Relaxed structures: Ni3InSnSe2

One point defect at a time was put into Ni3InSnSe2: Se vacancy; Sn-on-In antisite. The perfect cell has 28 atoms. Its lattice was held, and the atoms relaxed.

Ni3InSnSe2 (R-3m), relaxed in r2SCAN (our DFT code):
{"group": "R-3m", "cell": {"a": 5.442, "c": 13.979}, "sites": [["In", "3a", 0, 0, 0], ["Ni", "9d", 0, 0.5, 0.5], ["Se", "6c", 0, 0, 0.2849], ["Sn", "3b", 0, 0, 0.5]]}

Ni3InSnSe2 (R-3m), relaxed in GAM (VASP):
{"group": "R-3m", "cell": {"a": 5.458, "c": 14.478}, "sites": [["In", "3a", 0, 0, 0], ["Ni", "9d", 0, 0.5, 0.5], ["Se", "6c", 0, 0, 0.2848], ["Sn", "3b", 0, 0, 0.5]]}

Ni3InSnSe2 (R-3m), relaxed in r2SCAN+SOC (our DFT code):
{"group": "R-3m", "cell": {"a": 5.44, "c": 13.981}, "sites": [["In", "3a", 0, 0, 0], ["Ni", "9d", 0, 0.5, 0.5], ["Se", "6c", 0, 0, 0.2849], ["Sn", "3b", 0, 0, 0.5]]}

A neutral Se vacancy in Ni3InSnSe2 (R-3m), 28-atom cell, relaxed in r2SCAN (our DFT code):
{"group": "R3m", "cell": {"a": 10.884, "c": 13.979}, "sites": [["In", "3a", 0, 0, 0.0021], ["In", "9b", 0.1748, 0.3496, 0.3359], ["Ni", "9b", 0.0845, 0.1691, 0.1672], ["Ni", "9b", 0.1564, 0.0782, 0.837], ["Ni", "18c", 0.0006, 0.2489, 0.5006], ["Se", "3a", 0, 0, 0.2838], ["Se", "9b", 0.0003, 0.5001, 0.2855], ["Se", "9b", 0.1672, 0.3344, 0.049], ["Sn", "3a", 0, 0, 0.4898], ["Sn", "9b", 0.0094, 0.5047, 0.4947]]}

A neutral Se vacancy in Ni3InSnSe2 (R-3m), 28-atom cell, relaxed in PBEsol (our DFT code):
{"group": "R3m", "cell": {"a": 10.735, "c": 13.913}, "sites": [["In", "3a", 0, 0, 0.0011], ["In", "9b", 0.1744, 0.3488, 0.3356], ["Ni", "9b", 0.0844, 0.1687, 0.1671], ["Ni", "9b", 0.158, 0.079, 0.8355], ["Ni", "18c", 0.0006, 0.249, 0.5007], ["Se", "3a", 0, 0, 0.2859], ["Se", "9b", 0.1673, 0.3347, 0.0469], ["Se", "9b", 0.1675, 0.335, 0.6204], ["Sn", "3a", 0, 0, 0.4929], ["Sn", "9b", 0.0077, 0.5038, 0.4953]]}

A neutral Se vacancy in Ni3InSnSe2 (R-3m), 28-atom cell, relaxed in GAM (VASP):
{"group": "R3m", "cell": {"a": 10.915, "c": 14.478}, "sites": [["In", "3a", 0, 0, 0.9995], ["In", "9b", 0.1724, 0.3448, 0.3368], ["Ni", "9b", 0.0842, 0.1684, 0.1679], ["Ni", "9b", 0.1642, 0.0821, 0.8366], ["Ni", "18c", 0.0857, 0.4177, 0.1688], ["Se", "3a", 0, 0, 0.2845], ["Se", "9b", 0.0022, 0.5011, 0.2863], ["Se", "9b", 0.1667, 0.3334, 0.0497], ["Sn", "3a", 0, 0, 0.4881], ["Sn", "9b", 0.0073, 0.5036, 0.4901]]}

A neutral Se vacancy in Ni3InSnSe2 (R-3m), 28-atom cell, relaxed in r2SCAN+SOC (our DFT code):
{"group": "R3m", "cell": {"a": 10.88, "c": 13.981}, "sites": [["In", "3a", 0, 0, 0.0021], ["In", "9b", 0.1748, 0.3495, 0.3358], ["Ni", "9b", 0.0845, 0.1691, 0.1673], ["Ni", "9b", 0.1564, 0.0782, 0.8369], ["Ni", "18c", 0.0006, 0.2489, 0.5006], ["Se", "3a", 0, 0, 0.2839], ["Se", "9b", 0.0003, 0.5001, 0.2856], ["Se", "9b", 0.1672, 0.3344, 0.049], ["Sn", "3a", 0, 0, 0.4899], ["Sn", "9b", 0.0095, 0.5047, 0.4946]]}

A neutral Sn-on-In antisite in Ni3InSnSe2 (R-3m), 28-atom cell, relaxed in r2SCAN (our DFT code):
{"group": "R-3m", "cell": {"a": 10.884, "c": 13.979}, "sites": [["In", "9e", 0, 0.5, 0], ["Ni", "18g", 0, 0.2507, 0.5], ["Ni", "18h", 0.0832, 0.1664, 0.1642], ["Se", "6c", 0, 0, 0.2835], ["Se", "18h", 0.0029, 0.5015, 0.2855], ["Sn", "3a", 0, 0, 0], ["Sn", "3b", 0, 0, 0.5], ["Sn", "9d", 0, 0.5, 0.5]]}

A neutral Sn-on-In antisite in Ni3InSnSe2 (R-3m), 28-atom cell, relaxed in PBEsol (our DFT code):
{"group": "R-3m", "cell": {"a": 10.735, "c": 13.913}, "sites": [["In", "9e", 0, 0.5, 0], ["Ni", "18g", 0, 0.2507, 0.5], ["Ni", "18h", 0.0832, 0.1665, 0.1651], ["Se", "6c", 0, 0, 0.2862], ["Se", "18h", 0.0025, 0.5013, 0.2873], ["Sn", "3a", 0, 0, 0], ["Sn", "3b", 0, 0, 0.5], ["Sn", "9d", 0, 0.5, 0.5]]}

A neutral Sn-on-In antisite in Ni3InSnSe2 (R-3m), 28-atom cell, relaxed in GAM (VASP):
{"group": "R-3m", "cell": {"a": 10.915, "c": 14.478}, "sites": [["In", "9e", 0, 0.5, 0], ["Ni", "18g", 0, 0.2507, 0.5], ["Ni", "18h", 0.0833, 0.1667, 0.1665], ["Se", "6c", 0, 0, 0.2848], ["Se", "18h", 0.0016, 0.5008, 0.285], ["Sn", "3a", 0, 0, 0], ["Sn", "3b", 0, 0, 0.5], ["Sn", "9d", 0, 0.5, 0.5]]}

A neutral Sn-on-In antisite in Ni3InSnSe2 (R-3m), 28-atom cell, relaxed in r2SCAN+SOC (our DFT code):
{"group": "R-3m", "cell": {"a": 10.88, "c": 13.981}, "sites": [["In", "9e", 0, 0.5, 0], ["Ni", "18g", 0, 0.2506, 0.5], ["Ni", "18h", 0.0832, 0.1664, 0.1641], ["Se", "6c", 0, 0, 0.2836], ["Se", "18h", 0.0029, 0.5015, 0.2856], ["Sn", "3a", 0, 0, 0], ["Sn", "3b", 0, 0, 0.5], ["Sn", "9d", 0, 0.5, 0.5]]}
